Relaxed structures: Pnma Ru4Si3(001) on I4/mmm Ba2SnO4(001)

4 cells of Ru4Si3(001) on 5 of Ba2SnO4(001), with [010] along [010]; the film is strained by +3.4% and +0.1% in the plane and −1.7% along its normal. The learned potential PET-MAD placed the film on the substrate, for up to three pairs of terminations. DFT then relaxed up to 6 Å on each side of the interface, with the rest of the substrate held and the rest of the film rigid, and the same atoms of each slab alone.

The interface (30 Ba, 60 O, 64 Ru, 48 Si and 15 Sn atoms), relaxed in r2SCAN+rVV10:
217
Lattice="4.1438 0 0 0 20.719 0 0 0 48" pbc="T T F"
O 4.139 0.004 6.528
O 4.139 4.147 6.528
O 4.139 8.291 6.528
O 4.139 12.435 6.528
O 4.139 16.579 6.528
Ba 2.072 2.072 6.625
Ba 2.072 6.216 6.625
Ba 2.072 10.36 6.625
Ba 2.072 14.504 6.625
Ba 2.072 18.647 6.625
O 2.069 0.001 8.569
Sn 4.14 0.001 8.567
O 4.142 2.074 8.57
O 2.069 4.144 8.569
Sn 4.14 4.145 8.567
O 4.142 6.217 8.57
O 2.069 8.288 8.569
Sn 4.14 8.289 8.567
O 4.142 10.361 8.57
O 2.069 12.432 8.569
Sn 4.14 12.432 8.567
O 4.142 14.505 8.57
O 2.069 16.576 8.569
Sn 4.14 16.576 8.567
O 4.142 18.649 8.57
Ba 2.067 2.071 10.512
Ba 2.067 6.215 10.512
Ba 2.067 10.359 10.512
Ba 2.067 14.503 10.512
Ba 2.067 18.647 10.512
O 4.143 0.005 10.636
O 4.143 4.149 10.636
O 4.143 8.293 10.636
O 4.143 12.436 10.636
O 4.143 16.58 10.636
O 2.072 2.072 13.132
O 2.072 6.216 13.132
O 2.072 10.36 13.132
O 2.072 14.503 13.132
O 2.072 18.647 13.132
Ba 0 0 13.257
Ba 0 4.144 13.257
Ba 0 8.288 13.257
Ba 0 12.431 13.257
Ba 0 16.575 13.257
O 2.072 0 15.203
O 0 2.072 15.203
Sn 2.072 2.072 15.203
O 2.072 4.144 15.203
O 0 6.216 15.203
Sn 2.072 6.216 15.203
O 2.072 8.288 15.203
O 0 10.36 15.203
Sn 2.072 10.36 15.203
O 2.072 12.431 15.203
O 0 14.503 15.203
Sn 2.072 14.503 15.203
O 2.072 16.575 15.203
O 0 18.647 15.203
Sn 2.072 18.647 15.203
Ba 0 0 17.149
Ba 0 4.144 17.149
Ba 0 8.288 17.149
Ba 0 12.431 17.149
Ba 0 16.575 17.149
O 2.072 2.072 17.274
O 2.072 6.216 17.274
O 2.072 10.36 17.274
O 2.072 14.503 17.274
O 2.072 18.647 17.274
O 0.002 4.08 19.743
O 0.002 8.396 19.707
O 0.002 12.372 19.794
O 0.002 16.562 19.778
O 0.002 20.699 19.802
Ba 2.073 2.027 19.907
Ba 2.073 6.149 19.876
Ba 2.073 10.413 19.913
Ba 2.073 14.515 19.908
Ba 2.073 18.635 19.92
O 0.002 6.172 21.719
Sn 0.002 8.281 21.738
Sn 0.002 4.109 21.821
O 2.074 4.092 21.814
O 0.002 14.478 21.785
O 2.073 16.564 21.828
O 0.002 2.05 21.892
Sn 0.002 12.461 21.875
Sn 0.002 16.554 21.851
O 0.002 18.62 21.876
Sn 0.002 20.691 21.874
O 2.074 20.698 21.869
O 2.074 8.266 21.962
O 0.002 10.431 22.037
O 2.074 12.441 21.975
Ba 2.074 2.046 23.832
Ba 2.074 6.101 23.758
O 0.002 4.314 23.894
Ba 2.074 10.256 23.882
Ba 2.074 14.582 23.873
O 0.002 16.428 23.901
Ba 2.074 18.619 23.858
O 0.002 20.706 23.939
O 0.002 12.731 24.15
O 0.002 8.419 24.805
Si 0.002 12.43 25.835
Ru 0.002 20.588 26.15
Ru 0.002 4.822 26.177
Si 0.002 7.388 26.157
Ru 0.002 15.852 26.18
Ru 0.002 10.1 26.346
Si 0.002 2.333 26.419
Si 0.002 18.159 26.382
Ru 2.074 11.95 27.023
Ru 2.074 6.688 27.162
Ru 2.074 1.642 27.27
Si 2.074 14.905 27.348
Ru 2.074 17.376 27.333
Si 2.074 19.938 27.333
Si 2.074 4.331 27.412
Si 2.074 9.601 27.502
Ru 0.002 13.733 27.99
Ru 0.002 8.429 28.32
Ru 0.002 3.32 28.467
Ru 0.002 18.948 28.49
Ru 0.002 5.884 28.83
Ru 0.002 11.122 28.781
Ru 0.002 16.303 28.818
Ru 0.002 0.733 28.875
Si 2.074 12.282 29.425
Si 2.074 7.045 29.56
Si 2.074 1.842 29.678
Si 2.074 17.353 29.723
Ru 2.074 9.46 29.928
Ru 2.074 14.643 29.858
Ru 2.074 4.276 29.954
Ru 2.074 19.811 29.964
Ru 0.002 2.51 31.049
Si 0.002 5.077 31.04
Ru 0.002 7.688 31.015
Si 0.002 10.262 31.006
Ru 0.002 12.877 30.987
Si 0.002 15.377 30.997
Ru 0.002 18.04 31.044
Si 0.002 20.602 31.054
Ru 2.074 0.829 32.209
Si 2.074 3.369 32.191
Ru 2.074 6.009 32.209
Si 2.074 8.549 32.191
Ru 2.074 11.189 32.209
Si 2.074 13.728 32.191
Ru 2.074 16.368 32.209
Si 2.074 18.908 32.191
Si 0.001 1.706 33.303
Ru 0.002 4.246 33.287
Si 0.001 6.886 33.303
Ru 0.002 9.425 33.287
Si 0.001 12.065 33.303
Ru 0.002 14.605 33.287
Si 0.001 17.245 33.303
Ru 0.002 19.785 33.287
Si 2.072 0.024 34.506
Ru 2.072 2.563 34.517
Si 2.072 5.204 34.506
Ru 2.072 7.742 34.517
Si 2.072 10.384 34.506
Ru 2.072 12.922 34.517
Si 2.072 15.564 34.506
Ru 2.072 18.102 34.517
Ru 0.001 0.8 35.549
Ru 0.001 5.98 35.549
Ru 0.001 11.159 35.549
Ru 0.001 16.339 35.549
Si 4.143 3.239 35.858
Si 4.143 8.419 35.858
Si 4.143 13.599 35.858
Si 4.143 18.778 35.858
Ru 2.074 4.33 36.701
Ru 2.074 9.509 36.701
Ru 2.074 14.689 36.701
Ru 2.074 19.869 36.701
Ru 2.072 1.739 37.181
Ru 2.072 6.919 37.181
Ru 2.072 12.098 37.181
Ru 2.072 17.278 37.181
Si 4.143 0.682 38.119
Si 4.143 5.862 38.119
Si 4.143 11.042 38.119
Si 4.143 16.222 38.119
Ru 0.001 3.385 38.328
Ru 0.001 8.564 38.328
Ru 0.001 13.744 38.328
Ru 0.001 18.924 38.328
Ru 2.069 5.125 39.28
Ru 2.069 10.305 39.28
Ru 2.069 15.485 39.28
Ru 2.069 20.665 39.28
Si 2.073 2.615 39.375
Si 2.073 7.795 39.375
Si 2.073 12.974 39.375
Si 2.073 18.154 39.375
Ru 0.001 1.588 40.519
Ru 0.001 6.768 40.519
Ru 0.001 11.948 40.519
Ru 0.001 17.127 40.519
Si 0.001 4.304 40.635
Si 0.001 9.483 40.635
Si 0.001 14.663 40.635
Si 0.001 19.843 40.635
Si 2.073 0.794 41.565
Ru 2.072 3.458 41.559
Si 2.073 5.974 41.565
Ru 2.072 8.637 41.559
Si 2.073 11.154 41.565
Ru 2.072 13.817 41.559
Si 2.073 16.334 41.565
Ru 2.072 18.997 41.559

The strained slab of Pnma Ru4Si3(001) alone (64 Ru and 48 Si atoms), relaxed in r2SCAN+rVV10:
112
Lattice="4.1438 0 0 0 20.719 0 0 0 28.8" pbc="T T F"
Si 0 2.411 6.695
Si 0 7.59 6.695
Si 0 12.77 6.695
Si 0 17.95 6.695
Ru 0 5.019 6.786
Ru 0 10.199 6.787
Ru 0 15.378 6.786
Ru 0 20.558 6.786
Ru 2.072 1.729 7.586
Ru 2.072 6.908 7.586
Ru 2.072 12.089 7.586
Ru 2.072 17.268 7.586
Si 2.072 4.503 7.96
Si 2.072 9.684 7.96
Si 2.072 14.863 7.96
Si 2.072 20.043 7.96
Ru 0 3.328 8.879
Ru 0 8.508 8.879
Ru 0 13.687 8.879
Ru 0 18.867 8.879
Ru 0 0.744 9.314
Ru 0 5.924 9.314
Ru 0 11.104 9.314
Ru 0 16.283 9.314
Si 2.072 1.91 10.01
Si 2.072 7.09 10.01
Si 2.072 12.27 10.01
Si 2.072 17.45 10.01
Ru 2.072 4.306 10.442
Ru 2.072 9.486 10.441
Ru 2.072 14.666 10.442
Ru 2.071 19.846 10.441
Ru 4.143 2.515 11.527
Si 4.143 5.077 11.531
Ru 4.143 7.695 11.527
Si 4.143 10.257 11.531
Ru 4.143 12.874 11.527
Si 4.143 15.436 11.531
Ru 4.143 18.054 11.527
Si 4.143 20.616 11.531
Ru 2.071 0.826 12.719
Si 2.071 3.366 12.701
Ru 2.071 6.006 12.719
Si 2.071 8.546 12.701
Ru 2.071 11.186 12.719
Si 2.071 13.726 12.701
Ru 2.071 16.366 12.719
Si 2.071 18.905 12.701
Si 4.142 1.703 13.813
Ru 4.143 4.243 13.797
Si 4.142 6.883 13.813
Ru 4.143 9.423 13.797
Si 4.142 12.063 13.813
Ru 4.143 14.602 13.797
Si 4.142 17.242 13.813
Ru 4.143 19.782 13.797
Si 2.069 0.021 15.016
Ru 2.069 2.56 15.027
Si 2.069 5.201 15.016
Ru 2.069 7.74 15.027
Si 2.069 10.381 15.016
Ru 2.069 12.919 15.027
Si 2.069 15.561 15.016
Ru 2.069 18.099 15.027
Ru 4.142 0.797 16.059
Ru 4.142 5.977 16.059
Ru 4.142 11.157 16.059
Ru 4.142 16.336 16.059
Si 4.139 3.236 16.368
Si 4.139 8.416 16.368
Si 4.139 13.596 16.368
Si 4.139 18.776 16.368
Ru 2.07 4.327 17.211
Ru 2.07 9.507 17.211
Ru 2.07 14.687 17.211
Ru 2.07 19.866 17.211
Ru 2.069 1.736 17.691
Ru 2.069 6.916 17.691
Ru 2.069 12.096 17.691
Ru 2.069 17.276 17.691
Si 4.14 0.68 18.629
Si 4.14 5.859 18.629
Si 4.14 11.039 18.629
Si 4.14 16.219 18.629
Ru 4.142 3.382 18.838
Ru 4.142 8.562 18.838
Ru 4.142 13.741 18.838
Ru 4.142 18.921 18.838
Ru 2.066 5.123 19.79
Ru 2.066 10.302 19.79
Ru 2.066 15.482 19.79
Ru 2.066 20.662 19.79
Si 2.069 2.612 19.885
Si 2.069 7.792 19.885
Si 2.069 12.972 19.885
Si 2.069 18.151 19.885
Ru 4.142 1.585 21.029
Ru 4.142 6.765 21.029
Ru 4.142 11.945 21.029
Ru 4.142 17.125 21.029
Si 4.142 4.301 21.145
Si 4.142 9.481 21.145
Si 4.142 14.66 21.145
Si 4.142 19.84 21.145
Si 2.07 0.792 22.075
Ru 2.069 3.455 22.069
Si 2.07 5.971 22.075
Ru 2.069 8.635 22.069
Si 2.07 11.151 22.075
Ru 2.069 13.815 22.069
Si 2.07 16.331 22.075
Ru 2.069 18.994 22.069

The interface (30 Ba, 60 O, 64 Ru, 48 Si and 15 Sn atoms), relaxed in r2SCAN+rVV10:
217
Lattice="4.1438 0 0 0 20.719 0 0 0 48" pbc="T T F"
O 4.139 0.004 6.63
O 4.139 4.147 6.63
O 4.139 8.291 6.63
O 4.139 12.435 6.63
O 4.139 16.579 6.63
Ba 2.072 2.072 6.728
Ba 2.072 6.216 6.728
Ba 2.072 10.36 6.728
Ba 2.072 14.504 6.728
Ba 2.072 18.647 6.728
O 2.069 0.001 8.672
Sn 4.14 0.001 8.669
O 4.142 2.074 8.672
O 2.069 4.144 8.672
Sn 4.14 4.145 8.669
O 4.142 6.217 8.672
O 2.069 8.288 8.672
Sn 4.14 8.289 8.669
O 4.142 10.361 8.672
O 2.069 12.432 8.672
Sn 4.14 12.432 8.669
O 4.142 14.505 8.672
O 2.069 16.576 8.672
Sn 4.14 16.576 8.669
O 4.142 18.649 8.672
Ba 2.067 2.071 10.614
Ba 2.067 6.215 10.614
Ba 2.067 10.359 10.614
Ba 2.067 14.503 10.614
Ba 2.067 18.647 10.614
O 4.143 0.005 10.738
O 4.143 4.149 10.738
O 4.143 8.293 10.738
O 4.143 12.436 10.738
O 4.143 16.58 10.738
O 2.072 2.072 13.235
O 2.072 6.216 13.235
O 2.072 10.36 13.235
O 2.072 14.503 13.235
O 2.072 18.647 13.235
Ba 0 0 13.359
Ba 0 4.144 13.359
Ba 0 8.288 13.359
Ba 0 12.431 13.359
Ba 0 16.575 13.359
O 2.072 0 15.306
O 0 2.072 15.306
Sn 2.072 2.072 15.306
O 2.072 4.144 15.306
O 0 6.216 15.306
Sn 2.072 6.216 15.306
O 2.072 8.288 15.306
O 0 10.36 15.306
Sn 2.072 10.36 15.306
O 2.072 12.431 15.306
O 0 14.503 15.306
Sn 2.072 14.503 15.306
O 2.072 16.575 15.306
O 0 18.647 15.306
Sn 2.072 18.647 15.306
Ba 0 0 17.252
Ba 0 4.144 17.252
Ba 0 8.288 17.252
Ba 0 12.431 17.252
Ba 0 16.575 17.252
O 2.072 2.072 17.377
O 2.072 6.216 17.377
O 2.072 10.36 17.377
O 2.072 14.503 17.377
O 2.072 18.647 17.377
O 0 16.523 19.827
O 0 0.02 19.86
O 0 4.174 19.855
O 0 8.375 19.942
O 0 12.272 19.923
Ba 2.072 2.052 19.995
Ba 2.072 6.208 20.005
Ba 2.072 10.34 20.039
Ba 2.072 14.483 19.994
Ba 2.072 18.65 19.986
O 0 14.439 21.848
O 2.072 16.555 21.838
O 2.072 0.003 21.915
O 0 2.074 21.943
Sn 0 4.136 21.911
O 2.072 4.125 21.89
O 0 6.239 21.883
Sn 0 16.559 21.879
O 0 18.635 21.877
Sn 0 20.706 21.926
Sn 0 8.265 22.001
Sn 0 12.411 21.977
O 2.072 12.377 22.044
O 2.072 8.282 22.088
O 0 10.326 22.192
Ba 2.072 2.022 23.909
Ba 2.072 6.066 23.908
Ba 2.072 14.646 23.892
O 0 16.479 23.901
Ba 2.072 18.644 23.895
O 0.001 4.258 23.956
Ba 2.072 10.342 24.023
O 0 20.702 23.979
O 0 12.568 24.13
O 0 8.065 24.262
Si 0 12.628 25.892
Si 0 7.77 26.016
Ru 0 4.613 26.191
Ru 0 20.439 26.252
Ru 0 15.323 26.373
Si 0 17.871 26.42
Si 0 2.254 26.514
Ru 0 10.205 26.493
Ru 2.072 6.748 27.216
Ru 2.072 12.117 27.218
Si 2.072 4.172 27.341
Si 2.072 9.269 27.28
Si 2.072 14.552 27.333
Si 2.072 19.681 27.278
Ru 2.072 1.569 27.431
Ru 2.072 17.156 27.391
Si 0 5.764 28.402
Si 0 0.525 28.55
Ru 0 8.333 28.553
Si 0 11.084 28.569
Ru 0 13.615 28.623
Si 0 16.106 28.577
Ru 0 18.808 28.611
Ru 0 3.245 28.655
Ru 2.072 5.002 29.622
Si 2.072 7.486 29.615
Ru 2.072 10.166 29.588
Si 2.072 12.693 29.62
Si 2.072 2.307 29.709
Ru 2.072 15.349 29.68
Si 2.072 17.866 29.678
Ru 2.072 20.51 29.659
Ru 0.001 1.477 30.795
Ru 0.001 6.671 30.771
Ru 0 11.842 30.803
Ru 0 17.037 30.784
Si 4.143 9.38 30.929
Si 4.143 4.264 30.995
Si 4.143 14.56 30.956
Si 4.143 19.759 31.001
Ru 2.071 3.214 31.857
Ru 2.071 8.393 31.857
Ru 2.071 13.573 31.857
Ru 2.071 18.753 31.857
Ru 2.074 0.624 32.361
Ru 2.074 5.803 32.361
Ru 2.074 10.983 32.361
Ru 2.074 16.163 32.361
Si 0.003 1.715 33.2
Si 0.003 6.895 33.2
Si 0.003 12.075 33.2
Si 0.003 17.255 33.2
Ru 0 4.154 33.513
Ru 0 9.334 33.513
Ru 0 14.513 33.513
Ru 0 19.693 33.513
Ru 2.074 2.386 34.544
Ru 2.074 7.566 34.544
Ru 2.074 12.746 34.544
Ru 2.074 17.926 34.544
Si 2.071 4.924 34.558
Si 2.071 10.104 34.558
Si 2.071 15.284 34.558
Si 2.071 20.463 34.558
Ru 0 0.702 35.776
Si 0 3.241 35.759
Ru 0 5.882 35.776
Si 0 8.421 35.759
Ru 0 11.061 35.776
Si 0 13.601 35.759
Ru 0 16.241 35.776
Si 0 18.781 35.759
Si 2.071 1.579 36.87
Ru 2.072 4.118 36.854
Si 2.071 6.758 36.87
Ru 2.072 9.298 36.854
Si 2.071 11.938 36.87
Ru 2.072 14.478 36.854
Si 2.071 17.118 36.87
Ru 2.072 19.658 36.854
Ru 4.142 2.455 38.137
Si 4.143 5.075 38.077
Ru 4.142 7.635 38.137
Si 4.143 10.255 38.077
Ru 4.142 12.814 38.137
Si 4.143 15.434 38.077
Ru 4.142 17.994 38.137
Si 4.143 20.614 38.077
Ru 2.069 0.698 39.09
Ru 2.069 5.878 39.09
Ru 2.069 11.058 39.09
Ru 2.069 16.238 39.09
Si 2.069 3.299 39.217
Si 2.069 8.479 39.217
Si 2.069 13.658 39.217
Si 2.069 18.838 39.217
Ru 4.141 4.319 40.341
Ru 4.141 9.499 40.341
Ru 4.141 14.679 40.341
Ru 4.141 19.858 40.341
Ru 0 1.621 40.773
Ru 0 6.801 40.773
Ru 0 11.98 40.773
Ru 0 17.16 40.773
Ru 2.072 2.662 41.428
Si 2.065 5.17 41.434
Ru 2.072 7.842 41.428
Si 2.065 10.35 41.434
Ru 2.072 13.022 41.428
Si 2.065 15.53 41.434
Ru 2.072 18.202 41.428
Si 2.065 20.709 41.434

The strained slab of Pnma Ru4Si3(001) alone (64 Ru and 48 Si atoms), relaxed in r2SCAN+rVV10:
112
Lattice="4.1438 0 0 0 20.719 0 0 0 28.8" pbc="T T F"
Si 0.001 2.341 6.841
Si 0 7.521 6.841
Si 0 12.701 6.841
Si 0 17.881 6.841
Ru 0 4.922 6.88
Ru 0 10.101 6.88
Ru 0 15.281 6.88
Ru 0 20.461 6.88
Ru 2.072 1.563 7.841
Si 2.072 4.114 7.817
Ru 2.072 6.743 7.841
Si 2.072 9.294 7.817
Ru 2.072 11.923 7.841
Si 2.072 14.473 7.817
Ru 2.072 17.103 7.841
Si 2.072 19.653 7.817
Si 0 0.528 9.069
Ru 0 3.173 9.12
Si 0 5.708 9.069
Ru 0 8.352 9.12
Si 0 10.888 9.069
Ru 0 13.532 9.12
Si 0 16.068 9.069
Ru 0 18.712 9.12
Si 2.072 2.272 10.166
Ru 2.072 4.933 10.155
Si 2.072 7.452 10.166
Ru 2.072 10.113 10.155
Si 2.072 12.632 10.166
Ru 2.072 15.292 10.155
Si 2.072 17.812 10.166
Ru 2.072 20.472 10.155
Ru 0.001 1.432 11.298
Ru 0.001 6.612 11.298
Ru 0.001 11.792 11.298
Ru 0.001 16.972 11.298
Si 4.143 4.175 11.506
Si 4.143 9.354 11.506
Si 4.143 14.534 11.506
Si 0 19.714 11.506
Ru 2.071 3.16 12.375
Ru 2.071 8.34 12.375
Ru 2.071 13.52 12.375
Ru 2.071 18.7 12.375
Ru 2.074 0.571 12.879
Ru 2.074 5.75 12.879
Ru 2.074 10.93 12.879
Ru 2.074 16.11 12.879
Si 0.003 1.662 13.718
Si 0.003 6.842 13.718
Si 0.003 12.022 13.718
Si 0.003 17.201 13.718
Ru 0 4.101 14.031
Ru 0 9.28 14.031
Ru 0 14.46 14.031
Ru 0 19.64 14.031
Ru 2.074 2.333 15.062
Si 2.071 4.871 15.076
Ru 2.074 7.513 15.062
Si 2.071 10.051 15.076
Ru 2.074 12.693 15.062
Si 2.071 15.23 15.076
Ru 2.074 17.872 15.062
Si 2.071 20.41 15.076
Ru 0 0.649 16.294
Si 0 3.188 16.276
Ru 0 5.829 16.294
Si 0 8.368 16.276
Ru 0 11.008 16.294
Si 0 13.548 16.276
Ru 0 16.188 16.294
Si 0 18.728 16.276
Si 2.071 1.525 17.388
Ru 2.072 4.065 17.372
Si 2.071 6.705 17.388
Ru 2.072 9.245 17.372
Si 2.071 11.885 17.388
Ru 2.072 14.425 17.372
Si 2.071 17.065 17.388
Ru 2.072 19.605 17.372
Si 4.143 5.022 18.595
Si 4.143 10.201 18.595
Si 4.143 15.381 18.595
Si 4.143 20.561 18.595
Ru 4.142 2.402 18.654
Ru 4.142 7.582 18.654
Ru 4.142 12.761 18.654
Ru 4.142 17.941 18.654
Ru 2.069 0.645 19.607
Ru 2.069 5.825 19.607
Ru 2.069 11.005 19.607
Ru 2.069 16.184 19.607
Si 2.07 3.246 19.735
Si 2.07 8.426 19.735
Si 2.07 13.605 19.735
Si 2.07 18.785 19.735
Ru 4.141 4.266 20.858
Ru 4.141 9.446 20.858
Ru 4.141 14.626 20.858
Ru 4.141 19.805 20.858
Ru 0 1.568 21.291
Ru 0 6.748 21.291
Ru 0 11.927 21.291
Ru 0 17.107 21.291
Ru 2.072 2.609 21.945
Ru 2.072 7.789 21.945
Ru 2.072 12.969 21.945
Ru 2.072 18.149 21.945
Si 2.066 5.117 21.952
Si 2.066 10.297 21.952
Si 2.066 15.476 21.952
Si 2.066 20.656 21.952

The interface (30 Ba, 60 O, 64 Ru, 48 Si and 15 Sn atoms), relaxed in r2SCAN+rVV10:
217
Lattice="4.1438 0 0 0 20.719 0 0 0 50.4" pbc="T T F"
O 4.139 0.004 7.692
O 4.139 4.147 7.692
O 4.139 8.291 7.692
O 4.139 12.435 7.692
O 4.139 16.579 7.692
Ba 2.072 2.072 7.79
Ba 2.072 6.216 7.79
Ba 2.072 10.36 7.79
Ba 2.072 14.504 7.79
Ba 2.072 18.647 7.79
O 2.069 0.001 9.734
Sn 4.14 0.001 9.732
O 4.142 2.074 9.735
O 2.069 4.144 9.734
Sn 4.14 4.145 9.732
O 4.142 6.217 9.735
O 2.069 8.288 9.734
Sn 4.14 8.289 9.732
O 4.142 10.361 9.735
O 2.069 12.432 9.734
Sn 4.14 12.432 9.732
O 4.142 14.505 9.735
O 2.069 16.576 9.734
Sn 4.14 16.576 9.732
O 4.142 18.649 9.735
Ba 2.067 2.071 11.677
Ba 2.067 6.215 11.677
Ba 2.067 10.359 11.677
Ba 2.067 14.503 11.677
Ba 2.067 18.647 11.677
O 4.143 0.005 11.801
O 4.143 4.149 11.801
O 4.143 8.293 11.801
O 4.143 12.436 11.801
O 4.143 16.58 11.801
O 2.072 2.072 14.297
O 2.072 6.216 14.297
O 2.072 10.36 14.297
O 2.072 14.503 14.297
O 2.072 18.647 14.297
Ba 0 0 14.422
Ba 0 4.144 14.422
Ba 0 8.288 14.422
Ba 0 12.431 14.422
Ba 0 16.575 14.422
O 2.072 0 16.368
O 0 2.072 16.368
Sn 2.072 2.072 16.368
O 2.072 4.144 16.368
O 0 6.216 16.368
Sn 2.072 6.216 16.368
O 2.072 8.288 16.368
O 0 10.36 16.368
Sn 2.072 10.36 16.368
O 2.072 12.431 16.368
O 0 14.503 16.368
Sn 2.072 14.503 16.368
O 2.072 16.575 16.368
O 0 18.647 16.368
Sn 2.072 18.647 16.368
Ba 0 0 18.314
Ba 0 4.144 18.314
Ba 0 8.288 18.314
Ba 0 12.431 18.314
Ba 0 16.575 18.314
O 2.072 2.072 18.439
O 2.072 6.216 18.439
O 2.072 10.36 18.439
O 2.072 14.503 18.439
O 2.072 18.647 18.439
O 0.003 0.024 20.933
O 0.003 4.181 20.917
O 0.003 16.547 20.893
O 0.002 8.384 20.999
O 0.002 12.284 20.974
Ba 2.074 2.058 21.065
Ba 2.074 6.216 21.068
Ba 2.074 10.348 21.097
Ba 2.074 14.497 21.051
Ba 2.074 18.66 21.055
O 0.003 6.253 22.947
O 0.003 14.454 22.89
Sn 0.003 16.568 22.947
O 2.075 16.569 22.907
Sn 0.003 -0.002 23
O 2.075 0.009 22.991
O 0.003 2.083 23.013
Sn 0.003 4.146 22.974
O 2.075 4.135 22.951
Sn 0.003 12.424 23.026
O 0.003 18.643 22.96
Sn 0.003 8.28 23.059
O 2.075 8.297 23.143
O 2.075 12.392 23.093
O 0.003 10.342 23.243
Ba 2.075 14.644 24.935
Ba 2.075 2.037 24.999
O 0.003 4.274 25.014
Ba 2.075 6.091 24.97
O 0.003 16.465 24.974
Ba 2.075 18.642 24.97
Ba 2.075 10.356 25.079
O 0.003 20.714 25.052
O 0.003 12.598 25.174
O 0.003 8.107 25.327
Si 0.003 12.642 26.937
Si 0.003 7.788 27.081
Ru 0.004 4.637 27.211
Ru 0.004 20.487 27.296
Ru 0.004 15.391 27.4
Ru 0.004 10.255 27.537
Si 0.004 17.904 27.521
Si 0.004 2.28 27.605
Ru 2.075 6.808 28.27
Si 2.076 9.29 28.331
Ru 2.076 12.188 28.269
Si 2.076 19.739 28.337
Si 2.076 4.223 28.368
Si 2.076 14.609 28.36
Ru 2.076 17.204 28.522
Ru 2.076 1.646 28.568
Si 0.004 5.835 29.456
Si 0.004 0.572 29.628
Ru 0.003 8.438 29.618
Si 0.004 11.118 29.641
Si 0.004 16.135 29.648
Ru 0.004 3.346 29.702
Ru 0.004 13.673 29.658
Ru 0.004 18.883 29.658
Ru 2.076 5.12 30.614
Ru 2.075 10.274 30.587
Ru 2.076 15.384 30.701
Ru 2.076 20.568 30.684
Si 2.075 7.741 30.823
Si 2.075 12.896 30.788
Si 2.075 2.645 30.919
Si 2.075 18.117 30.873
Ru 0.003 1.539 31.796
Ru 0.003 6.715 31.772
Ru 0.003 11.919 31.825
Ru 0.003 17.093 31.797
Ru 0.005 4.146 32.275
Ru 0.005 9.325 32.275
Ru 0.005 14.505 32.275
Ru 0.005 19.685 32.275
Si 2.078 0.057 33.114
Si 2.078 5.237 33.114
Si 2.078 10.417 33.114
Si 2.078 15.597 33.114
Ru 2.075 2.496 33.427
Ru 2.075 7.676 33.427
Ru 2.075 12.855 33.427
Ru 2.075 18.035 33.427
Ru 0.005 0.728 34.458
Si 0.002 3.266 34.472
Ru 0.005 5.908 34.458
Si 0.002 8.446 34.472
Ru 0.005 11.088 34.458
Si 0.002 13.626 34.472
Ru 0.005 16.268 34.458
Si 0.002 18.805 34.472
Si 2.075 1.583 35.672
Ru 2.075 4.224 35.69
Si 2.075 6.763 35.672
Ru 2.075 9.403 35.69
Si 2.075 11.943 35.672
Ru 2.075 14.583 35.69
Si 2.075 17.123 35.672
Ru 2.075 19.763 35.69
Ru 0.003 2.46 36.768
Si 0.002 5.1 36.784
Ru 0.003 7.64 36.768
Si 0.002 10.28 36.784
Ru 0.003 12.82 36.768
Si 0.002 15.46 36.784
Ru 0.003 18 36.768
Si 0.002 20.64 36.784
Ru 2.073 0.777 37.998
Si 2.073 3.419 37.987
Ru 2.073 5.957 37.998
Si 2.073 8.598 37.987
Ru 2.073 11.137 37.998
Si 2.073 13.778 37.987
Ru 2.073 16.317 37.998
Si 2.073 18.958 37.987
Ru 0.002 4.177 39.037
Ru 0.002 9.357 39.037
Ru 0.002 14.537 39.037
Ru 0.002 19.717 39.037
Si 0.004 1.402 39.452
Si 0.004 6.582 39.452
Si 0.004 11.762 39.452
Si 0.004 16.941 39.452
Ru 2.076 2.565 40.181
Ru 2.076 7.745 40.181
Ru 2.076 12.924 40.181
Ru 2.076 18.104 40.181
Ru 2.073 5.162 40.602
Ru 2.073 10.342 40.602
Ru 2.073 15.522 40.602
Ru 2.073 20.701 40.602
Si 0.004 3.97 41.503
Si 0.004 9.15 41.503
Si 0.004 14.33 41.503
Si 0.004 19.51 41.503
Ru 0.002 1.563 41.89
Ru 0.002 6.742 41.89
Ru 0.002 11.922 41.89
Ru 0.002 17.102 41.89
Ru 2.074 3.505 42.726
Ru 2.074 8.685 42.726
Ru 2.074 13.865 42.726
Ru 2.074 19.045 42.726
Si 2.073 0.889 42.777
Si 2.073 6.069 42.777
Si 2.073 11.249 42.777
Si 2.073 16.429 42.777
